Relaxed structures: Immm Sr2PdO3(001) on P21/c HfO2(10-1)

5 cells of Sr2PdO3(001) on 2 of HfO2(10-1), with [110] along [010]; the film is strained by +3.7% and −4.8% in the plane and +0.5% along its normal. The learned potential PET-MAD placed the film on the substrate, for up to three pairs of terminations. DFT then relaxed up to 6 Å on each side of the interface, with the rest of the substrate held and the rest of the film rigid, and the same atoms of each slab alone.

The interface (40 Hf, 140 O, 20 Pd and 40 Sr atoms), relaxed in r2SCAN+rVV10:
240
Lattice="5.1704 0 0 0 13.4022 0 0 0 60.48" pbc="T T F"
O 4.761 5.865 7.857
O 4.761 12.566 7.857
Hf 4.998 0.942 8.794
O 3.947 2.889 8.765
Hf 4.998 7.643 8.794
O 3.947 9.59 8.765
O 1.231 2.549 8.978
O 1.231 9.25 8.978
Hf 0.091 4.399 9.173
Hf 0.091 11.1 9.173
O 0.968 6.367 9.816
O 0.968 13.069 9.816
O 3.497 0.722 10.024
O 3.497 7.423 10.024
Hf 2.743 2.687 10.464
Hf 2.743 9.388 10.464
O 3.851 4.677 10.668
O 3.851 11.378 10.668
O 1.332 4.205 11.005
O 1.332 10.906 11.005
Hf 2.378 6.146 11.217
Hf 2.378 12.847 11.217
O 1.713 1.393 11.745
O 1.713 8.094 11.745
O 4.292 2.514 11.938
O 4.292 9.215 11.938
Hf 4.954 4.398 12.582
Hf 4.954 11.099 12.582
O 3.93 6.389 12.734
O 3.93 13.091 12.734
O 1.254 5.922 13.003
O 1.254 12.623 13.003
Hf 0.209 1.22 13.11
Hf 0.209 7.921 13.11
O 0.848 3.136 13.774
O 0.848 9.838 13.774
O 3.433 4.235 13.937
O 3.433 10.936 13.937
Hf 2.799 6.173 14.571
Hf 2.799 12.874 14.571
O 3.837 1.446 14.711
O 3.837 8.147 14.711
O 1.334 0.967 14.974
O 1.334 7.668 14.974
Hf 2.371 2.941 15.114
Hf 2.371 9.642 15.114
O 1.737 4.879 15.748
O 1.737 11.58 15.748
O 4.323 5.977 15.911
O 4.323 12.678 15.911
Hf 4.956 1.214 16.545
Hf 4.956 7.915 16.545
O 3.919 3.188 16.686
O 3.919 9.889 16.686
O 1.252 2.709 16.948
O 1.252 9.41 16.948
Hf 0.214 4.683 17.088
Hf 0.214 11.384 17.088
O 0.848 6.621 17.723
O 0.848 13.322 17.723
O 3.433 1.018 17.885
O 3.433 7.72 17.885
Hf 2.799 2.956 18.52
Hf 2.799 9.657 18.52
O 3.837 4.93 18.66
O 3.837 11.631 18.66
O 1.334 4.452 18.922
O 1.334 11.153 18.922
Hf 2.371 6.426 19.063
Hf 2.371 13.127 19.063
O 1.737 1.662 19.697
O 1.737 8.363 19.697
O 4.323 2.761 19.86
O 4.323 9.462 19.86
Hf 4.956 4.698 20.494
Hf 4.956 11.399 20.494
O 3.919 6.673 20.634
O 3.919 13.374 20.634
O 1.252 6.194 20.897
O 1.252 12.895 20.897
Hf 0.214 1.467 21.037
Hf 0.214 8.168 21.037
O 0.848 3.404 21.672
O 0.848 10.105 21.672
O 3.433 4.503 21.834
O 3.433 11.204 21.834
Hf 2.798 6.42 22.511
Hf 2.779 13.13 22.5
O 3.835 1.697 22.631
O 3.854 8.382 22.63
O 1.326 1.234 22.878
O 1.341 7.93 22.873
Hf 2.363 3.224 22.997
Hf 2.378 9.916 22.976
O 1.683 5.13 23.628
O 1.685 11.813 23.628
O 4.227 12.963 23.94
O 4.22 6.274 24.017
Hf 4.954 1.471 24.472
Hf 5.006 8.16 24.469
O 3.946 3.429 24.586
O 3.949 10.116 24.56
O 1.3 9.671 24.846
O 1.289 2.974 24.867
Hf 0.189 11.665 25.105
Hf 0.248 4.991 25.175
O 0.988 0.166 25.524
O 1.047 6.939 25.595
O 3.721 1.287 26.072
O 3.817 8.074 26.133
Hf 2.732 3.222 26.316
Hf 2.713 9.968 26.289
O 3.833 11.798 26.689
O 1.529 4.811 26.763
O 3.973 5.024 26.766
O 1.358 11.432 26.807
Hf 2.572 6.709 27
Hf 2.337 13.373 26.983
O 1.731 1.903 27.407
O 1.847 8.711 27.567
O 2.953 6.848 29.002
O 2.057 12.921 29.057
Sr 0.235 7.549 29.272
Sr 4.636 12.68 29.343
O 3.977 1.994 29.418
O 4.809 10.072 29.369
Sr 2.206 10.29 29.448
Sr 3.67 4.528 29.482
O 0.961 4.678 29.481
Sr 1.322 2.186 29.636
Pd 2.879 7.261 31.209
O 1.395 8.741 31.183
O 0.325 0.593 31.328
O 4.563 6.137 31.288
O 3.485 11.471 31.313
Pd 1.99 12.854 31.293
Pd 3.987 1.995 31.419
Pd 0.931 4.752 31.433
Pd 4.938 10.034 31.351
O 2.505 3.412 31.507
Sr 0.363 7.416 33.192
O 2.936 7.439 33.239
Sr 2.423 10.065 33.19
Sr 4.521 12.741 33.234
Sr 1.393 2.066 33.279
Sr 3.514 4.745 33.267
O 1.926 12.75 33.305
O 5.029 10.051 33.416
O 4.006 1.985 33.472
O 0.898 4.784 33.495
O 1.408 2.042 35.705
O 3.476 4.722 35.705
O 0.374 7.403 35.705
O 2.442 10.083 35.705
O 4.51 12.764 35.705
Sr 3.993 2.041 35.857
Sr 0.89 4.722 35.857
Sr 2.959 7.402 35.857
Sr 5.027 10.082 35.857
Sr 1.924 12.763 35.857
O 2.953 0.701 37.758
Pd 1.41 2.048 37.754
O 5.021 3.381 37.758
Pd 3.478 4.729 37.754
O 1.919 6.062 37.758
Pd 0.376 7.409 37.754
O 3.987 8.742 37.758
Pd 2.444 10.089 37.754
O 0.884 11.423 37.758
Pd 4.512 12.77 37.754
Sr 3.992 2.043 39.652
Sr 0.89 4.723 39.652
Sr 2.958 7.404 39.652
Sr 5.026 10.084 39.652
Sr 1.924 12.765 39.652
O 1.409 2.045 39.805
O 3.477 4.725 39.805
O 0.374 7.406 39.805
O 2.442 10.086 39.805
O 4.511 12.766 39.805
O 3.993 2.042 42.128
O 0.891 4.722 42.128
O 2.959 7.403 42.128
O 5.027 10.083 42.128
O 1.925 12.764 42.128
Sr 1.407 2.041 42.281
Sr 3.476 4.722 42.281
Sr 0.373 7.402 42.281
Sr 2.441 10.082 42.281
Sr 4.51 12.763 42.281
O 0.367 0.701 44.181
Pd 3.995 2.048 44.177
O 2.436 3.381 44.181
Pd 0.893 4.729 44.177
O 4.504 6.062 44.181
Pd 2.961 7.409 44.177
O 1.402 8.742 44.181
Pd 5.029 10.089 44.177
O 3.47 11.423 44.181
Pd 1.927 12.77 44.177
Sr 1.407 2.043 46.075
Sr 3.475 4.723 46.075
Sr 0.373 7.404 46.075
Sr 2.441 10.084 46.075
Sr 4.509 12.765 46.075
O 3.994 2.045 46.228
O 0.891 4.725 46.228
O 2.96 7.406 46.228
O 5.028 10.086 46.228
O 1.926 12.766 46.228
O 1.407 2.038 48.532
O 3.475 4.719 48.532
O 0.373 7.399 48.532
O 2.441 10.08 48.532
O 4.509 12.76 48.532
Sr 3.989 2.038 48.695
Sr 0.887 4.719 48.695
Sr 2.955 7.399 48.695
Sr 5.023 10.08 48.695
Sr 1.921 12.76 48.695
O 2.953 0.699 50.64
Pd 1.41 2.046 50.579
O 5.021 3.379 50.64
Pd 3.478 4.727 50.579
O 1.918 6.06 50.64
Pd 0.376 7.407 50.579
O 3.987 8.74 50.64
Pd 2.444 10.088 50.579
O 0.884 11.421 50.64
Pd 4.512 12.768 50.579
Sr 3.994 2.039 52.483
Sr 0.891 4.72 52.483
Sr 2.96 7.4 52.483
Sr 5.028 10.081 52.483
Sr 1.926 12.761 52.483
O 1.411 2.049 52.61
O 3.479 4.73 52.61
O 0.377 7.41 52.61
O 2.445 10.091 52.61
O 4.513 12.771 52.61

The strained slab of Immm Sr2PdO3(001) alone (60 O, 20 Pd and 40 Sr atoms), relaxed in r2SCAN+rVV10:
120
Lattice="5.1704 0 0 0 13.4022 0 0 0 38.4" pbc="T T F"
O 3.999 2.043 7.546
O 0.896 4.724 7.546
O 2.964 7.406 7.546
O 5.033 10.085 7.546
O 1.93 12.767 7.546
Sr 1.415 2.051 7.705
Sr 3.482 4.733 7.705
Sr 0.379 7.414 7.706
Sr 2.449 10.092 7.706
Sr 4.516 12.774 7.705
O 0.386 0.713 9.549
O 2.454 3.394 9.548
O 4.522 6.074 9.547
O 1.42 8.755 9.55
O 3.488 11.435 9.547
Pd 3.997 2.043 9.582
Pd 0.894 4.724 9.582
Pd 2.962 7.404 9.582
Pd 5.031 10.085 9.582
Pd 1.929 12.765 9.582
Sr 1.413 2.05 11.477
Sr 3.481 4.73 11.477
Sr 0.38 7.409 11.477
Sr 2.447 10.092 11.478
Sr 4.515 12.771 11.478
O 3.997 2.043 11.639
O 0.894 4.723 11.639
O 2.963 7.403 11.639
O 5.031 10.085 11.639
O 1.929 12.764 11.639
O 1.411 2.045 13.939
O 3.479 4.726 13.939
O 0.376 7.406 13.939
O 2.445 10.086 13.939
O 4.513 12.767 13.939
Sr 3.995 2.044 14.091
Sr 0.893 4.725 14.091
Sr 2.961 7.405 14.091
Sr 5.029 10.086 14.091
Sr 1.927 12.766 14.091
O 2.955 0.704 15.991
Pd 1.412 2.051 15.988
O 5.024 3.384 15.991
Pd 3.481 4.732 15.988
O 1.921 6.065 15.991
Pd 0.378 7.412 15.988
O 3.989 8.745 15.991
Pd 2.447 10.092 15.988
O 0.887 11.426 15.991
Pd 4.515 12.773 15.988
Sr 3.995 2.046 17.886
Sr 0.892 4.726 17.886
Sr 2.961 7.407 17.886
Sr 5.029 10.087 17.886
Sr 1.926 12.768 17.886
O 1.411 2.048 18.039
O 3.479 4.728 18.039
O 0.377 7.409 18.039
O 2.445 10.089 18.039
O 4.513 12.77 18.039
O 3.996 2.045 20.362
O 0.894 4.726 20.362
O 2.962 7.406 20.362
O 5.03 10.086 20.362
O 1.928 12.767 20.362
Sr 1.41 2.044 20.515
Sr 3.478 4.725 20.515
Sr 0.376 7.405 20.515
Sr 2.444 10.086 20.515
Sr 4.512 12.766 20.515
O 0.37 0.704 22.415
Pd 3.998 2.051 22.411
O 2.438 3.384 22.415
Pd 0.895 4.732 22.411
O 4.506 6.065 22.415
Pd 2.963 7.412 22.411
O 1.404 8.745 22.415
Pd 5.032 10.092 22.411
O 3.472 11.426 22.415
Pd 1.929 12.773 22.411
Sr 1.409 2.046 24.309
Sr 3.478 4.726 24.309
Sr 0.375 7.407 24.309
Sr 2.443 10.087 24.309
Sr 4.512 12.768 24.309
O 3.996 2.048 24.462
O 0.894 4.728 24.462
O 2.962 7.409 24.462
O 5.031 10.089 24.462
O 1.928 12.77 24.462
O 1.409 2.042 26.766
O 3.478 4.722 26.766
O 0.375 7.402 26.766
O 2.444 10.083 26.766
O 4.512 12.763 26.766
Sr 3.992 2.042 26.929
Sr 0.889 4.722 26.929
Sr 2.958 7.402 26.929
Sr 5.026 10.083 26.929
Sr 1.923 12.763 26.929
Pd 1.412 2.049 28.813
Pd 3.481 4.73 28.813
Pd 0.378 7.41 28.813
Pd 2.446 10.091 28.813
Pd 4.515 12.771 28.813
O 2.955 0.702 28.874
O 5.023 3.382 28.874
O 1.921 6.063 28.874
O 3.989 8.743 28.874
O 0.887 11.424 28.874
Sr 3.997 2.043 30.716
Sr 0.894 4.723 30.716
Sr 2.962 7.404 30.716
Sr 5.031 10.084 30.716
Sr 1.928 12.764 30.716
O 1.413 2.053 30.844
O 3.482 4.733 30.844
O 0.379 7.413 30.844
O 2.447 10.094 30.844
O 4.516 12.774 30.844
